Relaxed structures from a DFT study of an O vacancy holding one H in amorphous InGaZnO4

They can include metastable forms and reference structures, such as a clean host or a free molecule. Learned potentials proposed many of the starting structures, and made any amorphous part.

A periodic cell (Ga24HIn24O95Zn24, charge +1), relaxed in r2SCAN:
168
Lattice="12.747 0 0 0 12.747 0 0 0 12.747" pbc="T T T"
O 2.635 4.309 0.046
In 8.637 1.828 0.105
O 6.751 2.942 0.092
O 9.929 3.444 0.23
In 7.01 10.182 0.171
O 8.23 12.306 0.247
O 6.778 5.737 0.32
O 10.421 6.915 0.293
O 3.815 6.96 0.301
Zn 5.004 2.048 0.507
Ga 9.953 11.509 0.502
O 11.289 0.068 0.616
O 5.975 8.373 0.597
In 3.271 11.575 0.6
O 9.027 9.643 0.666
H 1.493 12.302 0.693
In 0.181 3.173 0.822
O 0.984 6.671 1.126
O 3.664 0.825 1.336
Zn 3.909 8.709 1.301
O 12.72 10.308 1.459
Zn 6.987 7.129 1.681
Zn 3.356 4.071 1.827
Zn 6.718 4.253 1.771
Zn 10.113 3.978 2.034
Ga 10.354 6.939 2.113
Zn 12.288 12.147 2.141
O 8.161 1.744 2.183
O 5.062 3.214 2.169
O 1.738 3.035 2.297
O 11.573 2.643 2.356
O 7.024 10.43 2.375
O 3.86 10.486 2.398
Ga 2.283 1.262 2.478
O 9.688 11.491 2.486
In 7.806 12.495 2.477
O 11.251 5.459 2.65
O 8.564 7.294 2.712
In 8.973 9.431 2.836
O 8.326 4.424 2.902
O 10.947 8.488 2.894
O 3.455 7.84 3.01
O 0.755 0.551 3.138
In 1.536 6.876 3.1
Ga 12.419 9.54 3.096
O 6.196 6.08 3.211
Ga 5.448 10.727 3.311
Zn 5.173 1.737 3.429
O 3.049 5.221 3.442
O 5.898 12.55 3.582
Ga 4.485 6.474 3.712
O 1.121 8.812 3.98
O 11.975 11.104 3.958
O 3.289 1.624 4.053
Ga 11.771 2.274 4.124
In 8.372 2.605 4.118
Ga 8.006 5.911 4.181
Zn 2.986 9.652 4.16
O 8.389 0.299 4.581
In 10.082 11.742 4.636
In 2.292 3.587 4.685
In 11.429 5.303 4.719
O 5.119 9.604 4.714
O 10.245 3.332 4.784
Zn 0.436 12.363 4.84
O 6.469 2.065 4.947
O 0.551 6.281 4.863
O 8.981 9.863 4.855
O 0.226 3.439 5.008
O 9.682 6.406 4.981
O 2.385 11.53 4.99
O 11.369 0.776 5.084
Ga 6.677 0.207 5.428
Ga 3.24 0.359 5.427
O 7.638 4.554 5.542
O 4.496 6.954 5.469
O 7.369 7.255 5.835
Ga 5.774 8.282 5.84
O 4.015 3.671 5.872
Zn 5.924 3.606 5.986
In 0.587 7.926 6.137
In 9.492 8.205 6.084
O 11.548 8.928 6.112
O 4.878 12.646 6.051
O 2.22 1.344 6.602
Zn 3.837 5.566 6.601
O 2.272 9.081 6.606
Zn 9.603 3.873 6.653
Zn 1.856 10.911 6.795
O 10.157 11.702 6.757
O 0.192 12.024 6.787
O 1.907 4.475 6.938
O 11.414 4.921 6.871
Ga 0.175 3.824 7.032
Ga 7.345 5.764 7.115
Zn 11.736 10.521 7.114
O 7.143 12.231 7.134
In 10.894 0.866 7.287
O 5.672 4.992 7.415
O 9.306 2.135 7.536
O 12.543 2.12 7.602
O 5.553 8.861 7.556
Ga 8.62 11.325 7.723
In 3.169 2.849 7.831
O 8.423 9.488 7.817
Ga 1.049 0.599 7.977
O 10.135 7.227 7.995
O 8.65 4.794 8.091
In 5.201 12.346 8.072
O 3.447 6.789 8.2
In 3.613 8.903 8.226
O 0.332 7.166 8.263
O 4.767 1.655 8.383
O 2.246 11.916 8.421
Ga 11.569 5.981 8.501
O 7.029 6.824 8.811
Zn 9.985 8.969 8.934
O 0.151 4.476 8.966
O 11.659 9.942 9.015
In 1.817 5.723 9.063
O 11.975 0.299 9.228
In 5.111 5.92 9.228
O 4.621 10.679 9.213
O 1.791 1.814 9.325
In 6.834 8.91 9.312
O 9.397 11.736 9.342
In 8.735 2.874 9.428
O 3.43 4.33 9.361
In 8.914 6.312 9.642
Zn 0.254 8.565 9.716
O 2.145 9.323 9.73
In 12.585 2.487 9.924
O 6.687 3.303 9.946
Ga 5.563 1.902 10.031
Ga 11.26 11.507 10.039
O 6.095 0.125 10.081
Ga 2.059 11.167 10.09
O 10.694 3.12 10.19
O 10.917 5.981 10.278
O 8.849 8.303 10.423
O 5.06 7.862 10.546
Zn 8.06 12.272 10.651
O 6.921 10.451 10.781
O 8.57 1.357 10.873
O 1.983 6.688 10.944
Ga 5.158 11.434 10.859
O 8.625 4.74 10.994
O 0.456 11.28 11.044
Zn 2.535 1.283 11.069
Zn 3.686 4.009 11.232
O 5.284 5.222 11.175
Zn 3.163 8.331 11.199
O 3.231 12.156 11.15
O 4.287 2.143 11.405
Ga 10.544 4.436 11.495
Ga 6.927 4.332 11.609
O 12.348 8.362 11.553
O 10.543 10.795 11.609
O 0.73 1.839 11.905
In 10.231 8.694 11.948
O 12.316 4.62 12.237
Ga 5.456 6.877 12.193
Zn 0.157 12.737 12.317
Zn 12.278 6.564 12.425
Zn 0.652 9.722 12.534
O 2.661 9.58 12.649
Ga 2.24 6.096 12.668
O 5.265 11.345 12.69

A periodic cell (Ga24HIn24O95Zn24, charge +1), relaxed in HSE06:
168
Lattice="12.747 0 0 0 12.747 0 0 0 12.747" pbc="T T T"
O 2.733 4.351 0.037
In 8.624 1.835 0.107
O 6.751 2.948 0.088
O 9.932 3.431 0.227
O 3.801 7.037 0.199
In 7.009 10.179 0.163
O 6.749 5.731 0.324
O 10.428 6.946 0.311
O 8.228 12.308 0.253
Zn 4.991 2.049 0.507
Ga 9.947 11.517 0.5
O 11.295 0.055 0.625
O 5.996 8.369 0.587
In 3.284 11.577 0.596
O 9.024 9.655 0.66
H 1.511 12.32 0.704
In 0.112 3.126 0.807
O 1.009 6.65 1.145
Zn 3.911 8.716 1.294
O 3.689 0.798 1.377
O 12.739 10.309 1.477
Zn 6.981 7.114 1.686
Zn 3.321 4.048 1.85
Zn 6.698 4.247 1.77
Zn 10.099 3.985 2.031
Ga 10.344 6.952 2.127
Zn 12.3 12.14 2.146
O 8.152 1.729 2.175
O 1.704 2.995 2.194
O 5.048 3.203 2.165
O 11.544 2.634 2.363
O 7.027 10.433 2.369
O 3.878 10.478 2.398
Ga 2.275 1.261 2.471
O 9.681 11.488 2.488
In 7.81 12.487 2.476
O 11.22 5.465 2.665
O 8.557 7.306 2.715
In 8.976 9.438 2.828
O 8.307 4.414 2.91
O 10.944 8.5 2.893
O 3.457 7.79 2.978
O 0.758 0.546 3.144
In 1.538 6.868 3.115
Ga 12.421 9.541 3.104
O 6.189 6.076 3.225
Ga 5.462 10.719 3.317
Zn 5.158 1.733 3.434
O 3.03 5.187 3.483
O 5.909 12.539 3.591
Ga 4.475 6.45 3.724
O 1.135 8.811 3.97
O 11.967 11.098 3.969
O 3.262 1.654 4.059
Ga 11.76 2.28 4.127
In 8.377 2.589 4.094
Zn 2.98 9.675 4.124
Ga 8 5.905 4.187
O 8.394 0.298 4.57
In 10.079 11.74 4.632
In 11.416 5.305 4.722
O 5.118 9.591 4.711
O 10.228 3.329 4.781
In 2.303 3.587 4.767
O 8.999 9.857 4.844
Zn 0.429 12.365 4.838
O 6.486 2.074 4.931
O 0.52 6.309 4.86
O 0.226 3.437 4.993
O 9.676 6.412 4.976
O 2.401 11.545 4.996
O 11.356 0.781 5.081
Ga 6.682 0.217 5.416
Ga 3.242 0.378 5.431
O 4.489 6.946 5.471
O 7.646 4.567 5.562
O 7.366 7.262 5.842
Ga 5.764 8.273 5.846
O 4.042 3.656 5.923
Zn 5.949 3.609 6.002
In 9.499 8.206 6.069
O 11.55 8.924 6.127
O 4.883 12.687 6.055
In 0.58 7.928 6.151
O 2.227 1.347 6.616
Zn 3.859 5.561 6.627
Zn 9.585 3.87 6.656
O 2.238 9.081 6.651
O 10.15 11.713 6.749
Zn 1.863 10.924 6.79
O 0.191 12.025 6.778
O 1.903 4.437 6.9
O 11.412 4.912 6.862
Ga 0.168 3.816 7.029
Ga 7.361 5.78 7.127
Zn 11.726 10.53 7.117
O 7.145 12.231 7.117
In 10.893 0.867 7.275
O 5.689 5.021 7.435
O 9.321 2.134 7.557
O 12.537 2.113 7.595
O 5.536 8.835 7.568
Ga 8.62 11.328 7.716
O 8.42 9.495 7.814
In 3.17 2.84 7.854
Ga 1.04 0.593 7.974
O 10.131 7.219 7.978
O 8.651 4.795 8.106
In 5.223 12.365 8.065
O 3.432 6.79 8.213
In 3.605 8.904 8.236
O 0.329 7.156 8.267
O 4.76 1.648 8.412
O 2.213 11.911 8.432
Ga 11.567 5.978 8.487
O 7.056 6.839 8.817
O 0.165 4.469 8.945
Zn 9.984 8.955 8.92
O 11.654 9.94 9.014
In 1.81 5.726 9.083
O 11.964 0.293 9.213
In 5.122 5.972 9.215
O 4.615 10.71 9.183
O 1.779 1.815 9.318
O 3.42 4.343 9.346
In 6.85 8.908 9.3
O 9.389 11.735 9.333
In 8.753 2.863 9.441
In 8.927 6.308 9.646
Zn 0.258 8.565 9.729
O 2.161 9.322 9.747
In 12.58 2.476 9.903
Ga 5.577 1.89 10.045
O 6.717 3.272 9.962
Ga 11.245 11.503 10.025
O 6.109 0.117 10.084
Ga 2.06 11.166 10.098
O 10.705 3.115 10.193
O 10.919 5.96 10.257
O 8.879 8.293 10.425
O 5.077 7.875 10.522
Zn 8.067 12.275 10.652
O 6.916 10.431 10.772
Ga 5.162 11.423 10.84
O 8.594 1.356 10.887
O 1.938 6.683 10.948
O 8.634 4.752 11.006
O 0.456 11.279 11.041
Zn 2.533 1.285 11.056
O 5.328 5.245 11.131
O 3.233 12.159 11.148
Zn 3.739 4.026 11.21
Zn 3.157 8.322 11.221
O 4.29 2.146 11.401
Ga 10.552 4.431 11.492
Ga 6.939 4.333 11.604
O 12.339 8.371 11.566
O 10.537 10.805 11.606
O 0.702 1.839 11.881
In 10.233 8.706 11.953
Ga 5.474 6.894 12.171
O 12.301 4.621 12.265
Zn 0.142 12.734 12.3
Zn 12.279 6.573 12.464
Zn 0.652 9.738 12.539
Ga 2.248 6.096 12.664
O 2.658 9.611 12.656
O 5.262 11.32 12.667

A periodic cell (Ga24HIn24O95Zn24, charge +1), relaxed in r2SCAN:
168
Lattice="12.747 0 0 0 12.747 0 0 0 12.747" pbc="T T T"
O 5.116 11.311 0.041
In 8.943 1.87 0.153
O 7.114 3.13 0.172
O 10.24 3.498 0.226
O 3.752 7.021 0.203
In 6.944 10.167 0.193
O 8.111 12.191 0.165
O 6.8 5.848 0.294
O 10.401 6.868 0.259
Zn 5.451 2.175 0.371
Ga 9.818 11.475 0.469
O 11.056 0.194 0.552
O 5.901 8.386 0.634
O 8.989 9.599 0.64
In 0.109 3.207 0.772
In 3.087 11.576 0.798
H 5.513 12.558 0.908
O 0.977 6.716 1.135
Zn 3.879 8.7 1.332
O 5.793 0.622 1.43
O 0.143 10.619 1.52
Zn 3.352 3.946 1.71
Zn 6.991 7.195 1.693
Zn 6.721 4.367 1.81
O 1.793 2.786 2.133
O 5.077 3.221 2.06
Zn 10.132 4.027 2.066
Ga 10.361 6.981 2.084
O 8.54 1.682 2.195
Zn 11.971 12.29 2.184
Ga 2.082 0.916 2.325
O 11.612 2.746 2.402
O 7.025 10.389 2.375
O 9.645 11.539 2.447
In 7.679 12.558 2.429
O 3.882 10.415 2.491
O 11.285 5.534 2.656
O 8.579 7.321 2.72
O 10.998 8.603 2.677
In 8.987 9.468 2.818
O 8.368 4.435 2.91
O 3.421 7.753 3.003
Ga 12.461 9.646 3.044
In 1.493 6.841 3.117
O 0.48 0.671 3.249
Zn 5.192 1.559 3.212
O 6.185 6.043 3.168
O 3 5.122 3.337
Ga 5.492 10.586 3.404
Ga 4.444 6.37 3.668
O 3.279 1.373 3.811
O 5.937 12.333 3.814
O 1.095 8.824 3.954
O 11.866 11.108 3.991
Ga 11.855 2.207 4.125
In 8.418 2.581 4.116
Ga 8.008 5.904 4.188
Zn 2.97 9.599 4.19
In 2.334 3.346 4.421
O 8.367 0.356 4.621
In 11.409 5.292 4.719
In 9.986 11.77 4.681
O 6.415 2.048 4.773
O 10.292 3.339 4.814
O 5.056 9.474 4.771
O 8.958 9.86 4.845
O 0.525 6.292 4.893
Zn 0.355 12.314 4.883
O 0.325 3.389 5.014
O 9.672 6.419 4.977
O 2.299 11.513 5.011
O 11.296 0.782 5.15
Ga 3.235 0.315 5.361
O 4.467 6.824 5.438
Ga 6.635 0.219 5.461
O 7.584 4.516 5.497
O 3.927 3.577 5.749
Zn 5.836 3.61 5.783
O 7.326 7.192 5.839
Ga 5.705 8.166 5.895
In 0.551 7.945 6.149
In 9.438 8.202 6.085
O 11.508 8.94 6.13
O 4.821 12.735 6.137
O 2.24 1.373 6.524
Zn 3.696 5.511 6.563
O 2.243 9.088 6.636
Zn 9.655 3.823 6.683
Zn 1.822 10.913 6.838
O 10.097 11.692 6.826
O 11.456 4.906 6.857
O 0.147 12.055 6.857
Ga 0.245 3.827 6.992
O 1.96 4.538 7.071
Ga 7.279 5.66 7.092
Zn 11.693 10.522 7.138
O 7.08 12.241 7.171
In 10.906 0.852 7.321
O 5.582 4.905 7.369
O 9.323 2.115 7.595
O 12.575 2.117 7.621
O 5.5 8.833 7.588
Ga 8.531 11.297 7.737
In 3.215 2.875 7.797
O 8.37 9.452 7.801
Ga 1.128 0.658 7.912
O 10.122 7.209 7.955
O 8.629 4.753 8.057
In 5.146 12.353 8.128
O 3.427 6.795 8.209
O 0.322 7.208 8.275
In 3.567 8.9 8.291
O 2.226 11.95 8.443
O 4.738 1.66 8.463
Ga 11.594 5.994 8.476
O 6.99 6.765 8.782
Zn 9.947 8.938 8.901
O 0.14 4.496 8.955
In 1.814 5.726 9.088
O 11.584 9.965 9.051
In 5.079 5.888 9.198
O 1.808 1.829 9.324
In 6.781 8.866 9.344
O 4.525 10.713 9.261
O 11.797 0.326 9.36
O 3.446 4.323 9.399
O 9.189 11.659 9.415
In 8.776 2.853 9.487
In 8.909 6.298 9.566
Zn 0.227 8.577 9.761
O 2.099 9.374 9.786
In 12.598 2.531 9.886
O 6.745 3.27 10.036
Ga 11 11.518 9.99
Ga 5.56 1.921 10.077
Ga 2.041 11.226 10.136
O 6.053 0.13 10.184
O 10.729 3.204 10.182
O 10.935 6.078 10.245
O 8.797 8.287 10.391
O 5.024 7.873 10.529
O 6.769 10.4 10.829
Zn 7.95 12.319 10.78
O 1.896 6.75 10.938
Ga 5.061 11.438 10.935
O 8.714 1.34 10.953
O 8.709 4.788 10.988
Zn 2.524 1.318 11.095
O 5.332 5.229 11.17
O 0.511 11.359 11.174
O 3.193 12.208 11.234
Zn 3.733 4.027 11.261
Zn 3.105 8.37 11.269
O 4.329 2.161 11.51
Ga 10.646 4.557 11.461
Ga 7.026 4.438 11.629
O 12.314 8.438 11.608
O 10.568 10.783 11.644
O 0.674 1.822 11.893
In 10.178 8.655 11.921
Zn 12.472 0.12 12.024
O 12.46 4.714 12.15
Ga 5.436 6.911 12.172
Zn 12.3 6.639 12.455
Ga 2.184 6.102 12.643
Zn 0.569 9.846 12.557
O 2.593 4.329 12.743
O 2.596 9.643 12.737

A periodic cell (Ga24HIn24O95Zn24, charge +1), relaxed in HSE06:
168
Lattice="12.747 0 0 0 12.747 0 0 0 12.747" pbc="T T T"
O 5.126 11.313 0.021
In 8.911 1.903 0.152
O 7.091 3.135 0.159
O 10.182 3.524 0.23
O 3.751 7.035 0.171
In 6.945 10.165 0.182
O 8.103 12.17 0.158
O 6.782 5.843 0.289
O 10.403 6.903 0.279
Zn 5.44 2.167 0.375
Ga 9.814 11.479 0.466
O 11.07 0.165 0.561
O 5.909 8.386 0.621
O 8.989 9.604 0.638
In 0.142 3.196 0.769
In 3.114 11.572 0.786
H 5.522 12.553 0.9
O 0.993 6.694 1.153
Zn 3.887 8.697 1.327
O 5.79 0.61 1.427
O 0.128 10.589 1.533
Zn 3.347 3.947 1.726
Zn 6.982 7.184 1.691
Zn 6.717 4.364 1.803
O 1.804 2.767 2.112
O 5.074 3.214 2.059
Zn 10.149 4.046 2.066
Ga 10.342 7.001 2.1
O 8.521 1.671 2.179
Zn 11.99 12.271 2.182
Ga 2.096 0.909 2.333
O 11.636 2.765 2.389
O 7.022 10.384 2.367
O 9.624 11.536 2.449
In 7.678 12.548 2.416
O 3.9 10.415 2.488
O 11.26 5.558 2.68
O 8.564 7.334 2.724
O 10.979 8.609 2.711
In 8.978 9.477 2.817
O 8.357 4.428 2.918
O 3.419 7.734 2.99
In 1.496 6.845 3.13
Ga 12.447 9.64 3.062
O 0.49 0.667 3.238
Zn 5.198 1.56 3.213
O 6.177 6.044 3.178
O 2.997 5.113 3.362
Ga 5.504 10.583 3.408
Ga 4.439 6.368 3.681
O 3.28 1.384 3.825
O 5.958 12.327 3.811
O 1.098 8.825 3.951
O 11.858 11.111 3.996
Ga 11.862 2.222 4.114
In 8.429 2.571 4.091
Ga 7.997 5.897 4.191
Zn 2.964 9.621 4.158
In 2.352 3.347 4.449
O 8.379 0.366 4.611
In 11.389 5.314 4.729
In 9.984 11.776 4.672
O 6.435 2.054 4.766
O 10.29 3.348 4.797
O 5.06 9.471 4.77
O 8.972 9.862 4.84
O 0.501 6.314 4.889
Zn 0.351 12.324 4.877
O 0.348 3.374 5.012
O 9.655 6.427 4.982
O 2.31 11.524 5.016
O 11.293 0.798 5.134
Ga 6.649 0.228 5.449
Ga 3.244 0.322 5.372
O 4.458 6.827 5.443
O 7.584 4.527 5.511
O 3.936 3.568 5.774
Zn 5.849 3.606 5.798
O 7.318 7.2 5.851
Ga 5.698 8.166 5.902
O 4.836 0.002 6.134
In 9.44 8.208 6.077
O 11.509 8.933 6.145
In 0.543 7.941 6.167
O 2.251 1.365 6.543
Zn 3.709 5.508 6.583
Zn 9.642 3.826 6.679
O 2.208 9.087 6.68
O 11.462 4.897 6.848
Zn 1.82 10.923 6.833
O 10.092 11.709 6.814
O 0.141 12.06 6.842
Ga 0.248 3.821 6.986
O 1.961 4.523 7.069
Ga 7.283 5.673 7.098
Zn 11.68 10.532 7.136
O 7.089 12.245 7.155
In 10.911 0.857 7.302
O 5.588 4.927 7.381
O 9.349 2.124 7.614
O 12.575 2.113 7.616
O 5.487 8.817 7.601
Ga 8.534 11.299 7.729
In 3.207 2.869 7.812
O 8.372 9.459 7.798
Ga 1.119 0.652 7.913
O 10.122 7.199 7.947
O 8.628 4.761 8.059
In 5.173 12.366 8.116
O 3.417 6.798 8.225
O 0.317 7.194 8.28
In 3.561 8.901 8.295
O 4.73 1.655 8.471
Ga 11.594 5.983 8.473
O 2.182 11.939 8.457
O 7.001 6.771 8.794
O 0.143 4.487 8.948
Zn 9.947 8.923 8.891
O 11.575 9.967 9.046
In 1.81 5.718 9.091
In 5.079 5.913 9.193
O 4.517 10.742 9.231
O 11.79 0.318 9.346
O 1.797 1.828 9.322
In 6.791 8.856 9.336
O 3.441 4.329 9.39
O 9.178 11.671 9.404
In 8.792 2.848 9.498
In 8.917 6.294 9.565
Zn 0.228 8.576 9.768
O 2.112 9.369 9.797
In 12.595 2.523 9.871
O 6.765 3.245 10.036
Ga 10.981 11.517 9.975
Ga 5.566 1.914 10.074
Ga 2.04 11.219 10.145
O 6.062 0.125 10.175
O 10.738 3.183 10.203
O 10.931 6.049 10.234
O 8.821 8.277 10.392
O 5.03 7.868 10.52
O 6.754 10.373 10.818
Zn 7.955 12.329 10.782
O 1.883 6.73 10.941
Ga 5.066 11.431 10.914
O 8.721 1.348 10.97
O 8.706 4.788 10.976
Zn 2.527 1.309 11.086
O 5.35 5.235 11.143
O 0.522 11.357 11.187
O 3.199 12.201 11.228
Zn 3.753 4.034 11.251
Zn 3.1 8.356 11.273
O 4.334 2.164 11.498
Ga 10.647 4.544 11.464
Ga 7.027 4.436 11.614
O 12.307 8.438 11.614
O 10.554 10.79 11.631
O 0.668 1.826 11.884
In 10.18 8.669 11.924
Zn 12.472 0.12 12.021
O 12.44 4.708 12.191
Ga 5.44 6.914 12.16
Zn 12.293 6.643 12.491
Ga 2.188 6.1 12.645
Zn 0.574 9.849 12.563
O 2.624 4.341 12.744
O 2.604 9.65 12.744

A periodic cell (Ga24HIn24O95Zn24, charge +1), relaxed in r2SCAN:
168
Lattice="12.747 0 0 0 12.747 0 0 0 12.747" pbc="T T T"
In 6.936 10.111 0.139
O 8.033 12.142 0.142
In 9.002 1.854 0.163
O 7.126 3.061 0.161
O 10.25 3.514 0.237
O 10.421 6.88 0.242
O 3.757 6.976 0.223
O 6.825 5.799 0.288
Zn 5.484 2.095 0.427
O 10.988 0.217 0.536
Ga 9.773 11.47 0.466
O 5.92 8.32 0.599
O 9.005 9.598 0.617
In 0.098 3.227 0.772
O 0.978 6.744 1.113
In 3.827 12.155 1.239
Zn 3.97 8.742 1.301
O 0.037 10.633 1.462
O 5.56 0.608 1.636
Zn 3.329 4.015 1.7
Zn 7.025 7.17 1.676
Zn 6.748 4.365 1.781
O 5.068 3.339 2.011
Zn 10.136 4.044 2.075
Ga 10.382 6.985 2.068
O 8.476 1.632 2.181
O 1.756 2.895 2.18
Zn 11.959 12.332 2.152
O 7.009 10.259 2.316
In 7.532 12.538 2.314
Ga 2.096 1.056 2.381
O 11.587 2.721 2.388
O 9.541 11.562 2.443
O 3.997 10.449 2.52
O 11.303 5.535 2.645
O 8.603 7.307 2.703
O 10.995 8.604 2.688
In 8.985 9.464 2.805
O 8.367 4.419 2.91
O 3.454 7.812 2.975
Ga 12.44 9.679 3.014
In 1.514 6.902 3.086
O 0.494 0.677 3.202
Zn 5.189 1.772 3.238
O 6.209 6.081 3.185
O 3.004 5.185 3.336
Ga 5.608 10.473 3.492
Ga 4.46 6.412 3.651
O 3.28 1.503 3.87
O 1.1 8.879 3.905
O 11.832 11.149 3.943
O 6.141 12.168 3.906
Ga 11.837 2.245 4.128
In 8.429 2.559 4.102
Ga 8.017 5.897 4.19
Zn 2.978 9.64 4.171
In 2.325 3.46 4.474
In 9.945 11.809 4.642
In 11.427 5.312 4.712
O 8.444 0.499 4.783
O 6.392 2.067 4.758
O 10.299 3.363 4.799
O 5.044 9.422 4.832
O 8.946 9.871 4.831
Zn 0.341 12.336 4.849
O 0.546 6.322 4.858
O 0.307 3.424 5.012
O 9.684 6.426 4.966
O 2.315 11.571 4.969
O 11.331 0.795 5.132
Ga 3.24 0.376 5.366
O 4.464 6.803 5.433
Ga 6.683 0.246 5.48
O 7.614 4.508 5.513
O 3.946 3.604 5.779
Zn 5.857 3.624 5.804
O 7.349 7.171 5.85
Ga 5.721 8.105 5.913
O 4.837 0.041 6.114
In 0.552 7.951 6.134
In 9.444 8.213 6.068
O 11.513 8.945 6.104
O 2.229 1.396 6.542
Zn 3.712 5.509 6.582
O 2.248 9.106 6.573
Zn 9.644 3.826 6.666
O 11.453 4.921 6.846
Zn 1.822 10.934 6.776
O 10.095 11.692 6.797
O 0.146 12.053 6.825
Ga 0.225 3.825 6.999
O 1.946 4.527 7.048
Ga 7.309 5.653 7.113
Zn 11.685 10.532 7.11
O 7.074 12.24 7.191
In 10.895 0.854 7.286
O 5.607 4.914 7.386
O 9.333 2.125 7.6
O 12.564 2.116 7.615
O 5.508 8.751 7.602
Ga 8.534 11.295 7.72
In 3.209 2.869 7.812
O 8.377 9.448 7.777
Ga 1.108 0.656 7.905
O 10.122 7.212 7.947
O 8.654 4.748 8.074
In 5.134 12.363 8.103
O 3.415 6.794 8.209
In 3.559 8.909 8.224
O 0.324 7.207 8.252
O 2.232 11.948 8.389
O 4.727 1.652 8.488
Ga 11.586 6.001 8.46
O 7.009 6.75 8.803
O 0.128 4.487 8.946
Zn 9.95 8.939 8.886
O 11.584 9.973 9.027
In 1.803 5.706 9.065
In 5.081 5.887 9.207
O 4.546 10.68 9.179
O 11.804 0.322 9.327
O 1.797 1.807 9.339
In 6.799 8.849 9.318
O 3.439 4.317 9.398
O 9.191 11.652 9.399
In 8.796 2.825 9.5
In 8.92 6.291 9.583
Zn 0.224 8.59 9.722
O 2.102 9.371 9.744
In 12.602 2.516 9.889
O 6.762 3.217 10.04
Ga 10.997 11.525 9.971
Ga 5.553 1.887 10.105
Ga 2.022 11.235 10.076
O 6.045 0.098 10.194
O 10.742 3.185 10.208
O 10.945 6.074 10.238
O 8.814 8.288 10.382
O 5.024 7.807 10.527
O 6.777 10.374 10.78
Zn 7.938 12.309 10.757
O 1.873 6.704 10.924
Ga 5.032 11.384 10.874
O 8.76 1.303 10.966
O 8.715 4.763 10.989
Zn 2.523 1.262 11.111
Zn 3.128 8.229 11.13
O 0.501 11.377 11.132
O 3.211 12.169 11.149
O 5.337 5.174 11.169
Zn 3.729 3.982 11.262
O 4.333 2.124 11.544
Ga 10.653 4.558 11.461
Ga 7.032 4.378 11.623
O 12.322 8.451 11.569
O 10.574 10.809 11.639
O 0.668 1.8 11.92
In 10.194 8.668 11.903
Zn 12.439 0.116 12.026
O 12.463 4.724 12.142
Ga 5.432 6.84 12.183
Zn 12.312 6.654 12.418
H 2.997 10.312 12.386
Zn 0.498 9.912 12.517
Ga 2.179 6.085 12.641
O 2.567 9.476 12.629
O 2.559 4.306 12.719
O 4.99 11.01 12.682
